Relaxed crystal structures

Rb4Pb4Sn5 (I4mm), relaxed in r2SCAN:
{"group": "I4mm", "cell": {"a": 10.792, "c": 9.522}, "sites": [["Rb", "8d", 0.3098, 0, 0], ["Sn", "2a", 0, 0, 0.1646], ["Pb", "8c", 0.1579, 0.1579, 0.3559], ["Sn", "8d", 0.1955, 0, 0.6222]]}
